Relaxed surfaces of Mg2PdGa3 (Cm)

Miller indices refer to the conventional cell with roughly a = 10.0 Å, b = 4.2 Å, c = 6.5 Å, beta = 131.2°. A slab's termination, or an adsorbate's site, needn't be the most stable one. Unless it was free, the lattice is the bulk crystal's, which may come from another functional.

A (31-1) slab (15 Ga, 10 Mg and 5 Pd atoms), relaxed in r2SCAN with the first 10 atoms held:
30
Lattice="5.3949 0 0 -3.1072 7.4849 0 0 0 26.161" pbc="T T F"
Ga 2.704 0.756 10.878
Ga 1.021 2.621 11.159
Ga 2.643 5.505 12.388
Pd 0.941 7.287 12.748
Mg 3.795 2.73 12.764
Mg 1.303 0.672 13.45
Ga 1.08 3.594 13.492
Ga -0.604 5.459 13.773
Ga 4.126 0.858 15.002
Pd 2.424 2.64 15.363
Ga -2.7 7.269 7.16
Mg -1.396 4.5 7.709
Pd 4.246 1.613 7.788
Ga 1.288 5.309 8.011
Mg 1.457 2.439 8.183
Ga -0.431 7.217 8.406
Ga 4.212 2.701 9.918
Pd 2.501 4.5 10.119
Mg 2.285 7.357 10.129
Mg -0.181 5.362 10.8
Mg 2.19 5.54 15.408
Mg -0.329 3.516 16.059
Ga -0.564 6.508 16.051
Ga 0.843 0.852 16.406
Ga 2.47 3.633 17.792
Pd 0.829 5.55 17.838
Mg 3.702 0.931 17.998
Mg -1.931 6.266 18.566
Ga 0.995 1.697 18.87
Ga -0.5 3.77 18.99

A (001) slab (12 Ga, 8 Mg and 4 Pd atoms), relaxed in r2SCAN with the first 10 atoms held:
24
Lattice="4.1863 0 0 2.0932 5.1232 0 0 0 32.0314" pbc="T T F"
Ga 4.186 4.478 12.205
Ga 4.186 0.536 12.992
Pd 4.186 2.745 14.147
Mg 2.093 0.878 15.028
Ga 2.093 3.815 14.969
Mg 4.186 3.081 17.004
Ga 4.186 0.061 17.127
Ga 2.093 1.242 17.913
Pd 2.093 3.451 19.069
Ga 4.186 4.521 19.891
Ga 2.093 3.779 7.259
Mg 4.186 1.83 7.436
Ga 4.186 4.961 7.944
Pd 2.093 2.035 9.246
Mg 4.186 0.151 10.105
Ga 4.186 3.136 10.067
Mg 2.093 2.368 12.1
Mg 4.186 1.584 19.933
Mg 2.093 3.737 21.906
Ga 2.093 0.679 22.099
Ga 4.186 1.916 22.806
Pd 4.186 4.082 24.032
Mg 2.093 2.12 24.735
Ga 2.093 5.12 24.827

A (110) slab (15 Ga, 10 Mg and 5 Pd atoms), relaxed in r2SCAN with the first 12 atoms held:
30
Lattice="5.3949 0 0 -1.4829 5.3319 0 0 0 32.2576" pbc="T T F"
Ga -0.604 2.917 13.047
Pd 0.941 5.012 13.05
Mg 5.074 0.094 14.088
Mg 2.171 2.225 14.499
Ga 1.019 4.827 15.532
Ga -0.544 2.621 15.557
Pd 0.8 0.872 16.72
Ga 3.167 4.109 16.716
Mg 3.45 1.286 17.758
Mg 0.546 3.417 18.169
Ga 0.877 0.687 19.202
Ga 3.227 3.813 19.227
Mg 3.859 4.968 7.551
Ga 1.168 5.248 8.041
Ga 4.065 2.163 8.068
Ga 1.009 1.629 9.187
Pd 2.538 3.597 9.454
Mg -0.172 4.089 10.412
Mg 3.732 0.941 10.753
Ga 1.043 1.383 11.806
Ga 2.637 3.605 11.908
Pd 4.588 2.071 20.373
Ga 1.538 5.305 20.405
Mg 1.824 2.467 21.474
Mg -1.087 4.683 21.836
Ga 4.68 1.889 22.897
Ga 1.603 5.233 22.982
Pd 2.869 3.284 23.849
Ga 1.405 1.287 24.389
Mg 0.093 3.777 24.768

A (31-2) slab (15 Ga, 10 Mg and 5 Pd atoms), relaxed in r2SCAN with the first 8 atoms held:
30
Lattice="5.3949 0 0 1.7656 7.9096 0 0 0 25.4046" pbc="T T F"
Ga 1.222 1.037 10.823
Pd 2.707 4.255 12.108
Mg 4.078 6.819 12.535
Ga 4.932 0.516 12.636
Ga 2.784 1.883 12.861
Mg 5.356 3.446 12.879
Ga 1.363 5.986 13.297
Pd 1.083 1.294 14.581
Ga 2.851 6.663 7.609
Mg 5.552 5.474 7.742
Ga 2.782 4.183 7.819
Mg 1.903 1.52 7.925
Ga 4.623 0.366 8.125
Pd 4.852 2.865 8.233
Pd 4.455 7.295 9.543
Ga 1.2 3.536 10.044
Ga 4.306 4.851 10.244
Mg 3.846 1.943 10.402
Mg 1.644 6.371 10.413
Mg 2.472 3.849 14.987
Ga 5.062 5.443 15.092
Ga 2.862 6.808 15.306
Mg 3.727 0.464 15.353
Ga 5.147 2.997 15.874
Pd 6.603 6.137 17.047
Mg 0.779 0.758 17.51
Mg 3.862 5.392 17.731
Ga 3.497 2.326 17.77
Ga 1.343 3.795 17.868
Ga 5.203 7.776 18.279

A (111) slab (18 Ga, 12 Mg and 6 Pd atoms), relaxed in r2SCAN with the first 12 atoms held:
36
Lattice="5.5343 0 0 3.0289 7.4149 0 0 0 28.6009" pbc="T T F"
Ga 2.533 5.65 12.305
Mg 1.424 2.946 12.628
Ga 4.418 7.287 12.706
Ga 4.24 3.816 13.321
Mg 4.128 0.808 13.372
Pd 6.022 5.507 13.724
Ga 1.088 1.133 14.877
Mg 3.007 5.844 15.2
Ga 2.972 2.77 15.279
Mg 5.711 3.707 15.944
Ga 5.823 6.714 15.893
Pd 4.577 0.991 16.296
Ga 8.021 7.086 7.226
Ga 1.289 1.438 7.485
Mg 6.874 4.538 7.66
Ga 4.14 5.216 7.971
Mg 3.957 2.27 8.245
Pd 5.834 7.034 8.528
Ga 6.419 2.699 9.757
Ga 2.847 4.356 10.114
Mg 8.44 7.408 10.066
Ga 2.674 0.856 10.692
Mg 5.57 5.296 10.782
Pd 4.385 2.596 11.186
Ga 2.687 4.083 17.437
Mg 1.522 1.275 17.829
Ga 4.563 5.737 17.969
Ga 4.262 2.203 18.433
Mg 7.28 6.645 18.488
Pd 6.124 3.842 18.759
Mg 3.103 4.208 20.369
Ga 4.401 6.869 20.409
Ga 3.07 1.37 20.637
Mg 5.78 2.026 20.891
Ga 5.917 4.907 21.053
Pd 7.542 6.798 21.073

A (11-1) slab (15 Ga, 10 Mg and 5 Pd atoms), relaxed in r2SCAN with the first 10 atoms held:
30
Lattice="5.3949 0 0 0.1413 5.5325 0 0 0 31.5939" pbc="T T F"
Mg 5.215 0.966 13.141
Ga 2.784 5.093 13.824
Ga 4.932 3.769 14.233
Mg 2.312 2.288 14.861
Pd 1.083 5.335 15.626
Ga 4.992 1.883 15.916
Mg 3.732 4.956 16.677
Ga 1.16 3.55 17.361
Ga 3.308 2.227 17.77
Mg 0.688 0.746 18.398
Ga 2.936 1.713 7.082
Mg 0.041 0.31 7.898
Ga 2.829 5.054 8.526
Pd 4.326 3.065 8.621
Mg 1.546 2.6 9.569
Ga 4.256 1.241 10.291
Ga 1.212 5.375 10.626
Mg 3.915 3.991 11.273
Pd 2.569 1.372 12.123
Ga 1.206 3.456 12.332
Pd 4.854 3.775 19.153
Ga 3.362 0.327 19.43
Mg 2.082 3.437 20.291
Ga 4.916 1.947 20.851
Ga 1.772 0.645 21.395
Mg 4.698 4.705 21.904
Pd 3.218 2.436 22.65
Ga 1.847 4.433 23.398
Mg 0.477 1.899 23.588
Ga 3.359 0.578 24.267
